Relaxed surfaces of PaAlCo2 (Fm-3m)

Miller indices refer to the conventional cell with roughly a = 6.2 Å. A slab's termination, or an adsorbate's site, needn't be the most stable one. Unless it was free, the lattice is the bulk crystal's, which may come from another functional.

A (110) slab (5 Al, 10 Co and 5 Pa atoms, net moment 6.1 μB), relaxed in r2SCAN with the first 4 atoms held:
20
Lattice="4.4866 0 0 0 6.3451 0 0 0 24.4733" pbc="T T F"
Pa 0 0 12.237
Co 2.243 1.586 12.237
Al 0 3.173 12.237
Co 2.243 4.759 12.237
Pa 0 0 7.663
Al 0 3.173 7.871
Co 2.243 1.777 8.15
Co 2.243 4.568 8.15
Co 0 1.379 9.835
Co 0 4.966 9.835
Al 2.243 0 9.943
Pa 2.243 3.173 10.03
Pa 2.243 3.173 14.443
Al 2.243 0 14.53
Co 0 1.379 14.638
Co 0 4.966 14.638
Co 2.243 1.777 16.324
Co 2.243 4.568 16.324
Al 0 3.173 16.602
Pa 0 0 16.81

A (100) slab (8 Al, 16 Co and 8 Pa atoms, net moment 9.1 μB), relaxed in r2SCAN with the first 12 atoms held:
32
Lattice="4.4866 0 0 0 8.9733 0 0 0 28.1901" pbc="T T F"
Al 0 0 12.509
Pa 2.243 2.243 12.509
Al 0 4.487 12.509
Pa 2.243 6.73 12.509
Co 2.243 0 14.095
Co 0 2.243 14.095
Co 2.243 4.487 14.095
Co 0 6.73 14.095
Pa 0 0 15.681
Al 2.243 2.243 15.681
Pa 0 4.487 15.681
Al 2.243 6.73 15.681
Co 0 6.664 8.458
Co 2.243 4.279 8.616
Pa 0 8.689 9.075
Pa 0 4.078 9.447
Al 2.243 2.013 9.494
Al 2.243 6.548 9.501
Co 0 1.455 10.502
Co 2.243 8.867 10.881
Co 0 6.578 11.029
Co 2.243 4.555 11.223
Co 0 2.174 16.967
Co 2.243 0.152 17.162
Co 0 6.836 17.309
Co 2.243 5.275 17.688
Al 0 0.182 18.689
Pa 2.243 2.652 18.743
Al 0 4.717 18.696
Pa 2.243 7.014 19.116
Co 0 2.451 19.574
Co 2.243 0.066 19.732

A (331) slab (14 Al, 28 Co and 14 Pa atoms, net moment 13.6 μB), relaxed in r2SCAN with the first 22 atoms held:
56
Lattice="8.9733 0 0 2.2433 9.7784 0 0 0 25.6896" pbc="T T F"
Co 2.243 8.749 11.025
Co 6.73 8.749 11.025
Pa 4.487 7.205 11.389
Pa 8.973 7.205 11.389
Co 2.243 5.661 11.753
Co 6.73 5.661 11.753
Al 4.487 4.117 12.117
Al 8.973 4.117 12.117
Co 2.243 2.573 12.481
Co 6.73 2.573 12.481
Pa 4.487 1.029 12.845
Pa 8.973 1.029 12.845
Co 4.487 9.264 13.209
Co 8.973 9.264 13.209
Al 2.243 7.72 13.573
Al 6.73 7.72 13.573
Co 4.487 6.176 13.937
Co 8.973 6.176 13.937
Pa 2.243 4.632 14.3
Pa 6.73 4.632 14.3
Co 4.487 3.088 14.664
Co 8.973 3.088 14.664
Al 4.461 2.871 8.079
Co 6.052 1.036 8.379
Pa 6.555 9.658 8.407
Pa 0.09 0.201 8.461
Co 2.262 1.867 8.834
Co 9.637 8.74 8.899
Al 2.263 6.905 9.311
Co 4.667 8.142 9.316
Al 6.727 6.606 9.389
Pa 6.984 3.51 9.729
Co 5.134 4.658 9.724
Pa 2.157 3.761 9.816
Co 9.071 5.577 9.94
Co 4.495 1.972 10.478
Co 9.071 1.885 10.56
Al 6.735 0.522 10.726
Al 2.281 0.462 10.777
Al 2.206 1.596 14.912
Al 6.725 1.537 14.963
Co 4.389 0.174 15.13
Co 8.964 0.087 15.211
Co 6.633 6.26 15.75
Pa 4.573 8.076 15.874
Co 10.569 7.179 15.966
Pa 8.719 8.327 15.961
Al 8.976 5.231 16.301
Co 2.063 3.695 16.374
Al 4.467 4.932 16.378
Co 6.067 3.097 16.79
Co 2.225 0.192 16.856
Pa 4.397 1.858 17.229
Co 7.408 1.022 17.311
Pa 9.148 2.179 17.282
Al 2.269 8.966 17.61

A (210) slab (8 Al, 16 Co and 8 Pa atoms, net moment 4.5 μB), relaxed in r2SCAN with the first 10 atoms held:
32
Lattice="6.3451 0 0 -3.1725 7.094 0 0 0 26.8504" pbc="T T F"
Co 1.586 0.709 12.006
Co 4.759 0.709 12.006
Pa 0 5.675 12.716
Al 3.173 5.675 12.716
Co -1.586 3.547 13.425
Co 1.586 3.547 13.425
Pa 0 1.419 14.135
Al 3.173 1.419 14.135
Co -1.586 6.385 14.844
Co 1.586 6.385 14.844
Al 3.961 4.118 8.327
Pa 0.858 3.152 8.417
Co 2.5 1.915 8.534
Co 2.114 5.62 8.888
Co -0.31 4.616 9.522
Co 4.756 2.165 9.648
Pa -2.88 6.9 9.857
Al 0.288 7.079 9.894
Co 1.611 4.766 11.104
Pa 3.244 2.954 11.158
Al 0.029 2.781 11.427
Al -0.029 4.313 15.424
Co 4.734 2.328 15.746
Pa 3.101 4.14 15.692
Al 6.057 0.015 16.956
Pa 2.88 0.194 16.993
Co 1.589 4.929 17.203
Co 0.31 2.478 17.328
Co 4.231 1.474 17.963
Co 3.845 5.179 18.316
Pa -0.858 3.942 18.433
Al 2.384 2.976 18.524
